Relaxed point defects in Ba2In2O5 (Ima2)

Each is one defect in a periodic cell, named by the atoms that it adds and removes. Nearby atoms may have rearranged, and its site needn't be the most stable one. Unless it was free, the lattice is the bulk crystal's, which may come from another functional.

W in place of one Ba atom (Ba19In20O50W, charge +3, atomic moments summing to 0.7 μB), loosely relaxed in HSE06:
90
Lattice="-8.3544 3.0677 8.9738 8.3544 3.0677 8.9738 -8.3544 9.203 -2.9913" pbc="T T T"
O -2.284 3.368 -0.215
In -8.154 9.104 -0.073
Ba -6.516 5.982 0.061
O -6.066 9.56 0.238
O -8.227 7.662 1.497
O -4.134 8.296 2.166
O -2.234 5.813 2.804
O -6.056 5.759 2.92
Ba -10.16 9.135 2.869
Ba -1.865 9.175 2.959
Ba -6.482 9.277 2.96
Ba -1.887 3.216 3.08
In -4.149 6.473 3.122
O -0.161 1.553 4.265
O -0.088 7.758 4.437
O -8.461 10.747 4.391
O 0.137 4.65 4.476
O -8.332 7.669 4.451
O -4.11 6.948 5.145
O 2.309 2.745 5.816
Ba -6.532 6.187 5.832
O -10.783 9.151 5.756
O -6.027 9.49 5.804
O -2.228 9.536 5.765
In 0.047 3.059 5.924
O -2.274 3.371 5.885
Ba -10.281 6.438 5.86
In -8.345 9.261 5.894
Ba -1.784 6.042 5.989
Ba 1.854 6.188 5.982
In 0.103 9.159 6.029
Ba -6.502 12.157 5.964
In -4.122 8.798 6.076
In -12.706 9.832 6.125
Ba -1.838 12.087 6.07
In 4.19 3.447 6.163
O -13.759 11.949 6.211
In -4.078 2.582 6.39
O -5.917 3.595 6.608
O -8.327 4.682 7.376
O -8.238 7.749 7.413
O -8.451 10.728 7.44
O 0.172 4.527 7.483
O -0.118 7.62 7.468
O 0.043 10.545 7.579
O -4.21 8.25 8.092
O 4.215 3.873 8.191
O -12.556 10.007 8.181
W -6.724 3.635 8.412
O -5.98 5.467 8.551
O -2.275 12.021 8.741
O -2.274 5.708 8.813
In -8.499 6.227 8.84
O 2.302 6.43 8.835
O -6.047 11.958 8.835
O -10.637 12.549 8.83
In 0.017 6.095 8.927
Ba -10.202 9.189 8.933
Ba -6.505 9.322 8.908
Ba -1.753 3.122 8.997
In -4.156 6.413 9.017
Ba -1.847 9.273 8.976
In -8.325 12.266 8.963
In 4.184 5.725 9.118
In -12.557 11.866 9.101
In -4.167 12.71 9.085
O -7.86 4.191 9.877
O -8.457 10.717 10.429
O 0.115 4.607 10.495
O -8.191 7.458 10.467
O -0.152 7.594 10.466
O -8.149 13.776 10.612
O -4.21 6.907 11.027
O -4.241 13.244 11.104
O 4.179 5.368 11.155
O -6.075 9.464 11.744
O -2.337 9.529 11.79
Ba -1.869 5.992 11.869
Ba 1.794 6.206 11.902
In -8.324 9.178 11.913
In -0.051 9.192 11.905
Ba -6.465 12.087 11.939
Ba -6.475 6.008 12.004
In -4.194 8.74 12.041
O -0.15 7.705 13.436
O -7.808 14.446 13.789
O -4.145 8.294 14.079
O -6.075 11.907 14.714
O -2.293 5.71 14.916
In -0.233 6.2 14.863

W in place of one Ba atom (Ba19In20O50W, charge +2), loosely relaxed in HSE06:
90
Lattice="-8.3544 3.0677 8.9738 8.3544 3.0677 8.9738 -8.3544 9.203 -2.9913" pbc="T T T"
O -2.29 3.383 -0.232
In -8.155 9.126 -0.103
Ba -6.465 6.013 -0.022
O -6.072 9.585 0.258
O 0.378 1.188 0.926
O -8.212 7.663 1.471
O -4.139 8.278 2.111
O -2.243 5.817 2.82
Ba -10.138 9.09 2.846
O -6.043 5.739 2.89
Ba -1.873 9.165 2.942
Ba -6.487 9.28 2.957
Ba -1.931 3.221 3.135
In -4.155 6.481 3.112
O -0.181 1.551 4.272
O -8.287 7.635 4.43
O -0.084 7.767 4.425
O -8.475 10.733 4.397
O 0.127 4.664 4.49
O -4.119 6.962 5.133
O 2.283 2.743 5.822
O -6.03 9.489 5.802
O -2.235 9.532 5.751
In -0.005 3.057 5.934
O -2.275 3.356 5.914
Ba -6.525 6.182 5.853
O -10.669 8.987 5.865
In -8.422 9.228 5.897
Ba -1.804 6.034 6
Ba 1.864 6.204 5.966
In 0.146 9.175 6.007
In -12.621 9.917 5.971
Ba -6.497 12.126 5.953
In 4.166 3.44 6.144
In -4.127 8.806 6.078
Ba -1.859 12.08 6.079
O -13.937 12.036 6.406
In -3.985 2.404 6.609
O -5.835 3.609 6.749
O -8.367 4.689 7.357
O -0.112 7.621 7.447
O -8.193 7.729 7.428
O -8.447 10.733 7.442
O 0.176 4.531 7.498
O 0.039 10.547 7.567
O -4.211 8.244 8.093
O -12.52 10.066 8.064
O 4.207 3.873 8.168
W -6.758 3.662 8.41
O -6.061 5.537 8.611
O -2.281 11.986 8.741
O -2.285 5.736 8.833
O 2.315 6.453 8.813
O -6.051 11.953 8.819
O -10.637 12.585 8.829
In 0.053 6.111 8.922
In -8.502 6.225 8.873
Ba -10.225 9.18 8.884
Ba -6.518 9.316 8.9
Ba -1.722 3.163 9.028
In -4.187 6.409 9.028
Ba -1.824 9.253 8.958
In -12.568 11.884 9.042
In -8.314 12.268 8.967
In 4.188 5.726 9.092
In -4.166 12.7 9.082
O -8.467 10.723 10.425
O 0.137 4.623 10.503
O -8.216 7.495 10.485
O -0.124 7.598 10.451
O -8.139 13.769 10.623
O -4.224 6.899 11.041
O 4.187 5.344 11.119
O -4.223 13.26 11.069
O -6.068 9.477 11.744
O -2.319 9.492 11.771
Ba -1.86 6.014 11.854
Ba 1.823 6.194 11.913
In -8.341 9.184 11.908
In 0.003 9.182 11.886
Ba -6.442 12.097 11.946
Ba -6.509 6.022 12.002
In -4.192 8.742 12.032
O -0.099 7.669 13.42
O -7.846 14.448 13.785
O -4.149 8.288 14.067
Ba -1.906 9.458 14.845
O -6.038 11.901 14.754
O -2.32 5.701 14.869
In -0.263 6.187 14.868

As in place of one In atom (AsBa20In19O50, charge +2), loosely relaxed in r2SCAN:
90
Lattice="-8.3544 3.0677 8.9738 8.3544 3.0677 8.9738 -8.3544 9.203 -2.9913" pbc="T T T"
O -2.34 3.438 -0.218
O -6.064 9.575 -0.128
Ba -6.479 6.098 0.016
In -8.341 9.22 -0.021
O -0.093 1.596 1.492
O -8.222 7.692 1.49
O -8.472 10.725 1.495
O -4.176 8.385 2.203
O -2.285 5.804 2.849
O -6.071 5.809 2.854
In -8.327 6.13 2.965
In -0.028 6.13 2.966
Ba -10.179 9.128 2.993
Ba -6.542 9.288 2.998
Ba -1.809 9.286 2.994
Ba -1.848 3.148 3.071
In -4.176 6.52 3.136
O 0.142 4.623 4.495
O -8.228 7.637 4.492
O -0.129 7.636 4.493
O -8.474 10.753 4.509
O -4.175 6.948 5.181
O -12.53 11.432 5.19
O -2.278 3.382 5.849
O -10.652 8.841 5.824
O 2.265 2.746 5.884
O -6.073 3.387 5.86
Ba 1.865 6.199 5.938
In -0.009 3.068 5.988
Ba -1.811 6.046 5.99
Ba -6.544 6.05 5.984
In -8.401 9.182 5.978
In 0.045 9.18 5.979
O -6.063 9.482 5.983
O -2.288 9.483 5.983
Ba -6.534 12.128 5.998
Ba -1.818 12.135 6.001
In -4.175 2.679 6.15
In 4.178 3.399 6.15
In -4.176 8.788 6.101
In -12.531 9.582 6.135
O -8.418 4.598 7.516
O 0.064 4.599 7.519
O -8.208 7.669 7.501
O -0.151 7.668 7.504
O -8.52 10.711 7.486
O 0.169 10.712 7.486
O 4.18 3.87 8.184
O -4.18 8.115 8.231
O -12.529 10.092 8.16
O -2.772 5.797 8.809
O 2.35 6.509 8.757
O -6.076 11.953 8.809
O -2.276 11.955 8.808
O -10.636 12.641 8.845
O -5.649 5.843 8.851
Ba -6.517 3.158 8.991
Ba -1.834 3.153 8.994
In -8.563 6.158 8.961
In 0.222 6.159 8.961
Ba -10.227 9.167 8.992
Ba -6.577 9.308 8.97
Ba -1.78 9.309 8.972
In -8.357 12.285 8.953
In 4.182 5.712 9.147
As -4.191 6.639 9.13
In -12.527 11.932 9.138
In -4.176 12.65 9.121
O 0.1 4.666 10.468
O -8.215 7.626 10.467
O -0.14 7.624 10.465
O -8.482 10.759 10.466
O -8.227 13.793 10.471
O -4.165 7.089 10.801
O 4.179 5.313 11.179
O -4.178 13.099 11.159
O -6.077 9.503 11.786
O -2.272 9.506 11.78
Ba -6.535 6.076 11.997
Ba -1.818 6.075 12.002
In -4.174 8.917 12.042
Ba -6.528 12.191 11.971
Ba 1.857 6.221 12.05
O -0.138 7.691 13.468
O -8.236 13.822 13.484
O -4.178 8.224 13.992
O -2.267 5.81 14.84
O -6.059 11.915 14.802
Ba -1.865 9.261 14.914
In 0.009 6.137 14.962

As in place of one In atom (AsBa20In19O50), loosely relaxed in r2SCAN:
90
Lattice="-8.3544 3.0677 8.9738 8.3544 3.0677 8.9738 -8.3544 9.203 -2.9913" pbc="T T T"
O -2.294 3.42 -0.171
O -6.095 9.502 -0.165
In -8.396 9.202 -0.056
Ba -6.534 6.094 -0.024
O -0.123 1.565 1.448
O -8.279 7.688 1.478
O -8.503 10.706 1.466
O -4.177 8.425 2.162
O -2.289 5.809 2.748
O -6.067 5.811 2.752
Ba -1.851 3.161 2.981
In -4.177 6.533 3.034
Ba -10.199 9.08 2.997
Ba -6.538 9.343 2.955
Ba -1.816 9.343 2.956
O 0.07 4.624 4.461
O -8.179 7.658 4.459
O -0.174 7.657 4.458
O -8.536 10.754 4.47
O -4.176 6.986 5.057
O -12.531 11.344 5.139
O -6.051 3.387 5.782
O -2.302 3.387 5.777
In 4.178 3.581 5.948
O -10.611 8.869 5.858
In -8.343 9.203 5.949
In -0.012 9.203 5.949
O -6.056 9.53 5.863
O -2.296 9.526 5.858
Ba -6.519 12.181 5.898
Ba -1.835 12.179 5.897
O 2.199 2.841 5.991
In -0.034 3.074 5.954
Ba -6.456 6.048 5.982
Ba -1.896 6.049 5.982
Ba -10.081 6.222 5.991
Ba 1.729 6.222 5.991
In -4.176 2.658 6.116
In -4.177 8.796 6.051
In -12.532 9.505 6.133
O -8.331 4.607 7.501
O -0.023 4.608 7.501
O -8.15 7.687 7.485
O -0.202 7.687 7.485
O -8.479 10.708 7.46
O 0.124 10.708 7.46
O 4.178 3.864 8.105
O -4.177 8.103 8.069
O -12.531 10.055 8.156
O -5.593 5.787 8.713
O -2.753 5.794 8.715
O 2.296 6.49 8.807
O -6.056 11.932 8.782
O -2.301 11.929 8.776
O -10.613 12.567 8.805
In -8.479 6.155 8.946
In 0.124 6.155 8.947
In -8.313 12.271 8.919
Ba -6.491 3.152 8.974
Ba -1.862 3.153 8.974
In 4.178 5.712 9.026
Ba -10.175 9.161 8.951
Ba -6.502 9.293 8.966
Ba -1.851 9.292 8.967
In -12.531 11.93 9.093
In -4.178 12.674 9.073
As -4.176 6.68 9.228
O 0.125 4.632 10.423
O -8.178 7.638 10.431
O -0.174 7.638 10.431
O -8.207 13.774 10.441
O -8.429 10.756 10.453
O 4.178 5.314 11.095
O -4.176 13.084 11.12
O -6.027 9.423 11.831
O -2.326 9.421 11.826
In -8.354 9.196 11.925
In 0.002 9.196 11.925
Ba -6.537 6.038 12.002
Ba -1.816 6.038 12.003
Ba 1.851 6.228 11.956
Ba -6.507 12.149 11.971
In -4.176 8.729 12.43
O -4.177 6.654 12.734
O -0.069 7.691 13.436
O -8.171 13.821 13.444
O -4.176 8.79 14.561
O -6.1 11.938 14.835
In 0.036 6.141 14.929
O -2.199 5.907 14.963

As in place of one In atom (AsBa20In19O50, charge +1, atomic moments summing to 0.8 μB), loosely relaxed in r2SCAN:
90
Lattice="-8.3544 3.0677 8.9738 8.3544 3.0677 8.9738 -8.3544 9.203 -2.9913" pbc="T T T"
O -2.314 3.433 -0.196
O -6.104 9.503 -0.152
In -8.402 9.208 -0.054
Ba -6.507 6.103 -0.009
O -0.145 1.563 1.448
O -8.272 7.689 1.474
O -8.517 10.711 1.471
O -4.176 8.426 2.176
O -6.065 5.82 2.794
O -2.291 5.819 2.79
Ba -6.549 9.332 2.938
Ba -1.804 9.332 2.94
Ba -1.876 3.161 3
Ba -10.198 9.088 2.993
In -4.177 6.545 3.073
O 0.07 4.631 4.468
O -8.187 7.657 4.46
O -0.165 7.656 4.459
O -8.493 10.753 4.477
O -4.175 6.969 5.118
O -12.53 11.378 5.157
O -6.055 3.393 5.806
O -2.298 3.393 5.802
O -10.615 8.884 5.845
O 2.216 2.837 5.92
In 4.176 3.564 5.891
O -6.05 9.513 5.924
O -2.301 9.509 5.916
Ba -6.502 12.175 5.905
Ba -1.852 12.174 5.905
In -0.037 3.076 5.957
Ba -6.5 6.048 5.955
Ba -1.851 6.048 5.955
Ba -10.101 6.227 5.984
Ba 1.748 6.227 5.985
In -4.176 8.801 6.049
In -8.353 9.191 5.956
In -0.001 9.191 5.956
In -4.176 2.665 6.129
In -12.532 9.532 6.135
O -8.34 4.605 7.506
O -0.013 4.606 7.507
O -8.154 7.674 7.488
O -0.197 7.674 7.488
O -8.483 10.701 7.466
O 0.128 10.701 7.466
O 4.178 3.864 8.053
O -4.177 8.065 8.151
O -12.53 10.085 8.152
O -5.618 5.785 8.835
O -2.734 5.786 8.83
O 2.316 6.502 8.784
O -6.058 11.93 8.78
O -2.3 11.927 8.773
O -10.604 12.57 8.818
In -8.307 12.277 8.921
Ba -6.517 3.114 8.992
Ba -1.836 3.115 8.991
In 4.178 5.691 9.016
In -8.532 6.155 8.95
In 0.178 6.155 8.951
Ba -10.2 9.17 8.965
Ba -6.539 9.31 8.968
Ba -1.815 9.309 8.969
In -12.53 11.954 9.103
In -4.178 12.664 9.078
As -4.176 6.639 9.188
O 0.146 4.631 10.423
O -8.209 7.636 10.433
O -0.144 7.637 10.432
O -8.436 10.757 10.448
O -8.192 13.78 10.447
O 4.178 5.292 11.078
O -4.176 13.098 11.12
O -6.035 9.436 11.786
O -2.318 9.434 11.782
In -8.359 9.198 11.92
In 0.007 9.198 11.921
Ba -6.578 6.034 11.994
Ba -1.775 6.035 11.995
Ba 1.877 6.228 11.974
Ba -6.51 12.156 11.967
In -4.177 8.769 12.363
O -4.177 6.674 12.532
O -0.068 7.7 13.443
O -8.215 13.821 13.452
O -4.176 8.743 14.479
O -6.095 11.954 14.823
O -2.217 5.905 14.892
In 0.038 6.143 14.932

As in place of one In atom (AsBa20In19O50, charge +2), loosely relaxed in HSE06:
90
Lattice="-8.3544 3.0677 8.9738 8.3544 3.0677 8.9738 -8.3544 9.203 -2.9913" pbc="T T T"
O -2.362 3.437 -0.214
O -6.054 9.576 -0.136
Ba -6.481 6.084 0.018
In -8.341 9.221 -0.026
O -0.105 1.596 1.487
O -8.216 7.691 1.484
O -8.472 10.726 1.491
O -4.176 8.392 2.215
O -6.054 5.806 2.846
O -2.3 5.804 2.844
In -8.319 6.131 2.961
In -0.037 6.131 2.962
Ba -10.169 9.117 2.988
Ba -6.546 9.299 2.993
Ba -1.807 9.298 2.993
Ba -1.847 3.161 3.073
In -4.177 6.535 3.15
O 0.138 4.624 4.491
O -8.225 7.639 4.487
O -0.129 7.638 4.488
O -8.475 10.753 4.505
O -4.177 6.938 5.196
O -12.531 11.439 5.204
O -2.288 3.384 5.847
O -10.665 8.843 5.821
O 2.281 2.743 5.873
O -6.062 3.388 5.852
Ba 1.851 6.208 5.934
In -0.005 3.069 5.986
Ba -6.549 6.043 5.982
Ba -1.806 6.04 5.986
In -8.407 9.18 5.973
In 0.052 9.179 5.975
O -6.048 9.483 5.98
O -2.304 9.485 5.985
Ba -6.538 12.119 5.997
Ba -1.813 12.123 6
In -4.176 8.769 6.121
In -12.531 9.595 6.147
In -4.175 2.669 6.165
In 4.179 3.419 6.156
O -8.426 4.603 7.511
O 0.074 4.603 7.513
O -8.221 7.668 7.498
O -0.134 7.667 7.501
O -8.525 10.712 7.481
O 0.173 10.712 7.481
O 4.179 3.866 8.192
O -12.531 10.08 8.175
O -4.178 8.118 8.266
O -5.639 5.842 8.836
O -2.768 5.802 8.802
O 2.371 6.507 8.756
O -6.062 11.949 8.806
O -2.29 11.95 8.806
O -10.651 12.645 8.839
In -8.362 12.288 8.948
Ba -6.52 3.177 8.991
Ba -1.832 3.175 8.992
In -8.595 6.159 8.96
In 0.254 6.158 8.96
Ba -10.226 9.151 8.992
Ba -6.597 9.323 8.968
Ba -1.758 9.322 8.969
As -4.187 6.629 9.133
In -12.529 11.919 9.149
In -4.177 12.659 9.14
In 4.181 5.694 9.161
O 0.11 4.664 10.462
O -8.226 7.628 10.463
O -0.128 7.626 10.461
O -8.491 10.76 10.46
O -8.23 13.794 10.466
O -4.167 7.068 10.801
O 4.178 5.316 11.193
O -4.178 13.092 11.178
O -6.065 9.503 11.77
O -2.286 9.507 11.77
Ba -6.552 6.066 11.995
Ba -1.8 6.065 12
Ba 1.851 6.231 12.05
In -4.175 8.896 12.049
Ba -6.538 12.181 11.964
O -0.135 7.692 13.466
O -8.233 13.821 13.48
O -4.177 8.244 14.007
O -2.279 5.809 14.839
O -6.044 11.911 14.797
Ba -1.851 9.276 14.91
In 0.009 6.137 14.961

As in place of one In atom (AsBa20In19O50, charge +1, atomic moments summing to 0.6 μB), relaxed in HSE06:
90
Lattice="-8.3544 3.0677 8.9738 8.3544 3.0677 8.9738 -8.3544 9.203 -2.9913" pbc="T T T"
O -2.377 3.421 -0.241
O -6.041 9.628 -0.152
Ba -6.471 6.066 -0.001
In -8.31 9.23 -0.024
O -0.125 1.588 1.487
O -8.163 7.698 1.475
O -8.481 10.718 1.504
O -4.175 8.4 2.196
O -6.03 5.775 2.823
O -2.323 5.776 2.823
In -8.256 6.124 2.965
In -0.096 6.124 2.966
Ba -10.165 9.06 2.982
Ba -6.54 9.328 2.992
Ba -1.813 9.329 2.993
Ba -1.863 3.126 3.082
In -4.176 6.549 3.14
O 0.061 4.608 4.509
O -8.164 7.653 4.492
O -0.187 7.653 4.492
O -8.483 10.75 4.507
O -4.176 6.968 5.179
O -12.531 11.434 5.226
O -10.655 8.828 5.815
O 2.27 2.773 5.864
O -6.052 3.394 5.879
O -2.298 3.391 5.878
Ba 1.845 6.183 5.875
In -0.032 3.063 5.994
Ba -6.531 6.046 6.007
Ba -1.822 6.043 6.008
In -8.396 9.178 5.977
In 0.043 9.178 5.979
O -6.045 9.513 5.985
O -2.307 9.513 5.983
Ba -6.542 12.127 6.007
Ba -1.808 12.128 6.007
In 4.178 3.451 6.127
In -4.176 8.793 6.124
In -12.531 9.568 6.124
In -4.175 2.66 6.185
O -8.42 4.599 7.518
O 0.07 4.599 7.519
O -8.213 7.669 7.502
O -0.142 7.668 7.504
O -8.541 10.711 7.482
O 0.189 10.711 7.482
O 4.178 3.84 8.177
O -4.175 8.117 8.234
O -12.53 10.096 8.152
O 2.382 6.491 8.735
O -5.626 5.842 8.816
O -2.76 5.816 8.797
O -6.087 11.935 8.84
O -2.267 11.935 8.84
O -10.664 12.696 8.822
In -8.397 12.297 8.95
Ba -6.517 3.186 8.999
Ba -1.835 3.185 9
In -8.616 6.15 8.953
In 0.27 6.149 8.954
Ba -10.236 9.133 8.974
Ba -6.605 9.312 9.006
Ba -1.747 9.312 9.008
As -4.182 6.643 9.13
In -12.529 11.937 9.129
In 4.18 5.663 9.153
In -4.177 12.589 9.167
O 0.128 4.655 10.462
O -8.284 7.608 10.452
O -0.07 7.607 10.452
O -8.543 10.767 10.45
O -8.224 13.787 10.479
O -4.17 7.117 10.778
O 4.178 5.239 11.176
O -4.177 13.101 11.189
O -6.24 9.363 11.87
O -2.111 9.364 11.869
Ba -6.542 6.158 12.003
Ba -1.808 6.157 12.008
In -4.175 9.089 12.001
Ba -6.541 12.127 11.956
Ba 1.865 6.193 12.056
O -0.057 7.676 13.484
O -8.222 13.817 13.481
O -4.176 8.248 13.943
O -2.267 5.842 14.838
Ba -1.843 9.252 14.85
O -6.052 11.895 14.793
In 0.037 6.131 14.969

As in place of one In atom (AsBa20In19O50), relaxed in HSE06:
90
Lattice="-8.3544 3.0677 8.9738 8.3544 3.0677 8.9738 -8.3544 9.203 -2.9913" pbc="T T T"
O -2.314 3.426 -0.174
O -6.078 9.511 -0.17
In -8.395 9.206 -0.061
Ba -6.536 6.091 -0.024
O -0.129 1.567 1.447
O -8.278 7.687 1.473
O -8.493 10.707 1.463
O -4.177 8.431 2.183
O -6.052 5.807 2.745
O -2.302 5.809 2.745
Ba -1.843 3.17 2.991
Ba -10.192 9.07 2.991
Ba -6.55 9.345 2.958
Ba -1.804 9.346 2.958
In -4.177 6.544 3.054
O 0.076 4.624 4.46
O -8.19 7.659 4.454
O -0.162 7.658 4.454
O -8.534 10.752 4.468
O -4.177 6.964 5.081
O -12.53 11.375 5.162
O -6.042 3.388 5.784
O -2.312 3.389 5.785
O -10.628 8.874 5.848
In 4.177 3.587 5.936
In -8.351 9.201 5.948
In -0.002 9.202 5.948
O -6.048 9.519 5.856
O -2.305 9.517 5.855
Ba -6.517 12.159 5.891
Ba -1.837 12.157 5.891
O 2.204 2.83 5.983
In -0.028 3.074 5.954
Ba -6.48 6.037 5.986
Ba -1.874 6.038 5.986
Ba -10.094 6.235 5.984
Ba 1.74 6.234 5.985
In -4.177 2.648 6.133
In -4.177 8.775 6.062
In -12.531 9.538 6.141
O -8.348 4.611 7.497
O -0.006 4.612 7.496
O -8.168 7.685 7.482
O -0.185 7.686 7.483
O -8.476 10.707 7.459
O 0.123 10.708 7.459
O 4.177 3.866 8.1
O -4.177 8.094 8.083
O -12.531 10.05 8.172
O -5.586 5.791 8.692
O -2.758 5.799 8.697
O 2.313 6.494 8.8
O -6.042 11.921 8.783
O -2.311 11.922 8.783
O -10.629 12.578 8.803
In -8.512 6.156 8.947
In 0.155 6.156 8.947
In -8.312 12.274 8.912
Ba -6.503 3.176 8.976
Ba -1.85 3.177 8.976
In 4.177 5.694 9.043
Ba -10.172 9.158 8.95
Ba -6.511 9.29 8.973
Ba -1.842 9.291 8.974
In -12.531 11.916 9.114
In -4.177 12.677 9.093
As -4.176 6.665 9.218
O 0.131 4.634 10.421
O -8.186 7.636 10.431
O -0.166 7.637 10.431
O -8.43 10.754 10.447
O -8.217 13.774 10.437
O 4.178 5.309 11.11
O -4.176 13.078 11.139
O -6.016 9.424 11.825
O -2.338 9.423 11.825
In -8.36 9.195 11.921
In 0.008 9.195 11.921
Ba -6.53 6.04 11.997
Ba -1.823 6.04 11.997
Ba 1.843 6.235 11.965
Ba -6.515 12.139 11.964
In -4.177 8.738 12.425
O -4.177 6.681 12.721
O -0.076 7.692 13.434
O -8.173 13.819 13.441
O -4.177 8.782 14.54
O -6.08 11.941 14.822
In 0.028 6.141 14.928
O -2.204 5.898 14.958

Ti in place of one Ba atom (Ba19In20O50Ti, charge +2), loosely relaxed in r2SCAN:
90
Lattice="-8.3544 3.0677 8.9738 8.3544 3.0677 8.9738 -8.3544 9.203 -2.9913" pbc="T T T"
O -2.27 3.36 -0.266
In -8.269 9.195 -0.071
Ba -6.529 6.053 0.054
O -6.107 9.541 0.133
O -0.18 1.596 1.496
O -8.264 7.677 1.486
O -8.518 10.724 1.486
O -4.157 8.315 2.173
O -2.244 5.824 2.799
O -6.105 5.818 2.938
Ba -10.179 9.125 2.916
Ba -1.799 3.167 3.027
Ba -1.864 9.175 2.999
Ba -6.519 9.273 2.959
In -4.166 6.465 3.113
O 0.138 4.656 4.493
O -8.345 7.682 4.469
O -0.088 7.744 4.463
O -8.475 10.778 4.488
O -4.108 6.968 5.133
O -13.098 11.708 5.245
O -10.776 9.124 5.743
Ba -6.535 6.251 5.839
O -6.059 9.463 5.839
O -2.219 9.53 5.81
O 2.298 2.732 5.861
In -8.378 9.248 5.942
In 0.048 3.066 5.971
O -2.246 3.435 5.971
Ba -1.772 6.102 5.998
Ba 1.872 6.175 5.999
In 0.142 9.223 6
Ba -6.505 12.162 5.995
O -5.998 3.612 6.093
In -4.128 8.818 6.09
Ba -1.744 12.16 6.066
In -4.092 2.723 6.191
In 4.185 3.42 6.201
In -12.69 9.778 6.152
O -8.189 4.496 7.494
O 0.185 4.552 7.498
O -8.218 7.655 7.451
O -0.088 7.671 7.485
O 0.073 10.631 7.537
O -8.482 10.705 7.484
Ti -6.501 3.473 7.888
O -4.253 8.165 8.079
O 4.221 3.859 8.234
O -12.552 10.059 8.19
O -5.922 5.184 8.63
O -2.248 5.748 8.842
O -2.317 11.933 8.821
O -10.646 12.589 8.843
In 0.024 6.116 8.942
O 2.303 6.444 8.894
Ba -1.865 9.243 8.941
Ba -6.505 9.319 8.946
O -6.074 11.986 8.869
Ba -1.843 3.127 8.985
In -8.424 6.121 8.952
In -4.194 6.316 9.019
Ba -10.192 9.141 8.978
In -8.356 12.275 8.971
In 4.201 5.735 9.144
In -12.565 11.915 9.117
In -4.178 12.701 9.107
O -8.139 7.629 10.42
O 0.105 4.606 10.489
O -0.146 7.609 10.485
O -8.473 10.762 10.465
O -8.19 13.788 10.551
O -4.256 6.9 11.02
O 4.189 5.38 11.202
O -4.223 13.236 11.16
O -6.062 9.519 11.791
O -2.333 9.502 11.786
Ba -1.882 6.034 11.875
Ba 1.792 6.231 11.939
In -8.309 9.196 11.928
In -0.077 9.202 11.916
Ba -6.532 5.993 11.994
In -4.203 8.731 12.049
Ba -6.502 12.149 11.963
O -0.216 7.743 13.493
O -7.683 14.233 13.645
O -4.135 8.256 14.087
In -0.229 6.161 14.844
O -6.056 11.842 14.773
O -2.286 5.703 14.935
Ba -1.932 9.465 14.895

Ti in place of one Ba atom (Ba19In20O50Ti), loosely relaxed in r2SCAN:
90
Lattice="-8.3544 3.0677 8.9738 8.3544 3.0677 8.9738 -8.3544 9.203 -2.9913" pbc="T T T"
O -6.107 8.978 -0.979
O -2.255 3.391 -0.126
In -8.371 9.22 -0.09
Ba -6.546 5.987 0.056
O -8.16 7.726 1.449
O -8.334 10.718 1.449
O -0.171 1.632 1.535
O -4.296 8.285 1.909
O -6.068 5.773 2.813
O -2.285 5.81 2.845
Ba -1.949 9.25 2.836
Ba -1.822 3.149 2.974
In -0.032 6.137 2.975
In -8.327 6.159 2.984
In -4.187 6.509 3.041
Ba -10.119 9.241 3.035
Ba -6.483 9.283 3.028
O 0.077 4.632 4.514
O -8.112 7.666 4.476
O -0.161 7.715 4.474
O -8.288 10.829 4.467
O -4.137 7.041 5.065
O -13.189 11.272 5.375
O -6.062 3.469 5.645
O -2.345 9.711 5.601
O 2.397 2.719 5.679
O -5.991 9.608 5.815
O -10.324 9.285 5.864
In 0.17 3.067 5.954
Ba -1.901 5.864 6.017
Ba -6.477 6.059 6.023
Ba 1.807 6.282 6.006
Ba -10.136 6.351 5.957
In -12.456 9.059 5.971
In -0.363 9.102 6.014
In -8.197 9.256 5.972
Ba -10.208 12.167 5.974
O -2.391 3.231 6.15
In -4.135 8.84 6.101
Ba -6.49 12.265 6.062
In 4.251 3.448 6.154
Ti -14.953 11.1 6.214
In -4.348 2.639 6.342
O 1.876 9.29 6.265
O -8.573 4.711 7.374
O 0.017 10.76 7.373
O 0.193 4.594 7.463
O -8.143 7.731 7.49
O -0.381 7.654 7.512
O -8.323 10.761 7.518
O -4.075 8.366 8.112
O -12.477 9.693 8.066
O 4.174 3.949 8.171
O -2.328 5.653 8.826
O -6.068 6.002 8.847
O 2.23 6.433 8.83
In -12.554 11.631 8.79
O -10.698 12.515 8.792
Ba 6.579 3.165 8.936
In -8.253 6.113 8.931
Ba -10.089 9.106 8.909
O -2.276 11.999 8.861
In -0.103 6.098 8.97
Ba -6.465 9.263 9.021
O -6.049 11.984 8.961
In -8.326 12.277 8.981
In 4.175 5.835 9.086
In -4.14 6.517 9.129
Ba -1.885 9.348 9.145
In -4.16 12.725 9.186
O 0.089 4.631 10.517
O -8.19 7.643 10.496
O -0.196 7.649 10.471
O -8.481 10.769 10.492
O -8.262 13.751 10.59
O 4.172 5.325 11.131
O -4.113 7.109 11.141
O -4.181 13.131 11.235
Ba -6.486 6.055 11.841
O -6.107 9.507 11.906
O -2.255 9.631 11.867
Ba -1.843 6.036 12.019
Ba 1.816 6.213 11.964
Ba -6.532 12.166 11.979
In -4.157 8.927 12.209
O -0.153 7.703 13.428
O -7.801 14.118 13.729
O -4.147 8.359 14.203
O -2.21 5.759 14.88
In 0.091 6.218 14.968
